Relaxed crystal structures

MgIrSb (F-43m), relaxed in r2SCAN:
{"group": "F-43m", "cell": {"a": 6.217}, "sites": [["Mg", "4a", 0, 0, 0], ["Ir", "4c", 0.25, 0.25, 0.25], ["Sb", "4b", 0.5, 0.5, 0.5]]}

Sb2Te (P-3m1), relaxed in r2SCAN:
{"group": "P-3m1", "cell": {"a": 4.318, "c": 18.405}, "sites": [["Te", "1a", 0, 0, 0], ["Sb", "2d", "1/3", "2/3", 0.1073], ["Te", "2d", "2/3", "1/3", 0.199], ["Sb", "2c", 0, 0, 0.3517], ["Sb", "2d", "1/3", "2/3", 0.4341]]}

NbTcSb (F-43m), relaxed in r2SCAN:
{"group": "F-43m", "cell": {"a": 6.224}, "sites": [["Nb", "4a", 0, 0, 0], ["Tc", "4c", 0.25, 0.25, 0.25], ["Sb", "4b", 0.5, 0.5, 0.5]]}

ZrTcSb (I4/mmm), relaxed in r2SCAN:
{"group": "I4/mmm", "cell": {"a": 4.326, "c": 13.154}, "sites": [["Tc", "4c", 0, 0.5, 0], ["Zr", "4e", 0, 0, 0.3657], ["Sb", "4e", 0, 0, 0.134]]}

SnSb2Te3 (P-3m1), relaxed in r2SCAN:
{"group": "P-3m1", "cell": {"a": 4.641, "c": 10.028}, "sites": [["Sn", "1a", 0, 0, 0], ["Te", "2d", "1/3", "2/3", 0.1688], ["Sb", "2d", "2/3", "1/3", 0.3363], ["Te", "1b", 0, 0, 0.5]]}

Nb4TcSb (P3m1), relaxed in PBEsol:
{"group": "P3m1", "cell": {"a": 4.623, "c": 5.606}, "sites": [["Sb", "1a", 0, 0, 0], ["Nb", "1b", "1/3", "2/3", 0.2033], ["Tc", "1c", "2/3", "1/3", 0.356], ["Nb", "1a", 0, 0, 0.4995], ["Nb", "1b", "1/3", "2/3", 0.6814], ["Nb", "1c", "2/3", "1/3", 0.8165]]}

RuGaSb (F-43m), relaxed in PBEsol:
{"group": "F-43m", "cell": {"a": 6.1}, "sites": [["Ga", "4a", 0, 0, 0], ["Ru", "4c", 0.25, 0.25, 0.25], ["Sb", "4b", 0.5, 0.5, 0.5]]}

CaRhSb (Pnma), relaxed in r2SCAN:
{"group": "Pnma", "cell": {"a": 7.358, "b": 4.59, "c": 7.708}, "sites": [["Ca", "4c", 0.0123, 0.25, 0.6962], ["Rh", "4c", 0.3166, 0.25, 0.4151], ["Sb", "4c", 0.1893, 0.25, 0.0907]]}

Mg2Ir2SbAs (P-4m2), relaxed in r2SCAN:
{"group": "P-4m2", "cell": {"a": 4.318, "c": 6.07}, "sites": [["Sb", "1a", 0, 0, 0], ["As", "1c", 0.5, 0.5, 0.5], ["Mg", "1b", 0.5, 0.5, 0], ["Mg", "1d", 0, 0, 0.5], ["Ir", "2g", 0, 0.5, 0.2629]]}

TiTcSb (I4/mmm), relaxed in r2SCAN:
{"group": "I4/mmm", "cell": {"a": 4.232, "c": 12.566}, "sites": [["Tc", "4c", 0, 0.5, 0], ["Ti", "4e", 0, 0, 0.375], ["Sb", "4e", 0, 0, 0.1446]]}

CaIrSb (F-43m), relaxed in r2SCAN:
{"group": "F-43m", "cell": {"a": 6.526}, "sites": [["Ca", "4a", 0, 0, 0], ["Ir", "4c", 0.25, 0.25, 0.25], ["Sb", "4b", 0.5, 0.5, 0.5]]}

Nb4RuSb4 (I4/m), relaxed in PBEsol:
{"group": "I4/m", "cell": {"a": 9.954, "c": 3.736}, "sites": [["Ru", "2a", 0, 0, 0], ["Nb", "8h", 0.3219, 0.3835, 0], ["Sb", "8h", 0.0563, 0.292, 0]]}

ScRuSb (I4/mmm), relaxed in PBEsol:
{"group": "I4/mmm", "cell": {"a": 4.237, "c": 12.937}, "sites": [["Ru", "4c", 0, 0.5, 0], ["Sc", "4e", 0, 0, 0.3639], ["Sb", "4e", 0, 0, 0.1323]]}

MgCoSb (F-43m), relaxed in r2SCAN:
{"group": "F-43m", "cell": {"a": 6.029}, "sites": [["Mg", "4a", 0, 0, 0], ["Co", "4c", 0.25, 0.25, 0.25], ["Sb", "4b", 0.5, 0.5, 0.5]]}

NbMoSb (I4/mmm), relaxed in r2SCAN:
{"group": "I4/mmm", "cell": {"a": 4.255, "c": 13.146}, "sites": [["Mo", "4c", 0, 0.5, 0], ["Nb", "4e", 0, 0, 0.3691], ["Sb", "4e", 0, 0, 0.1467]]}
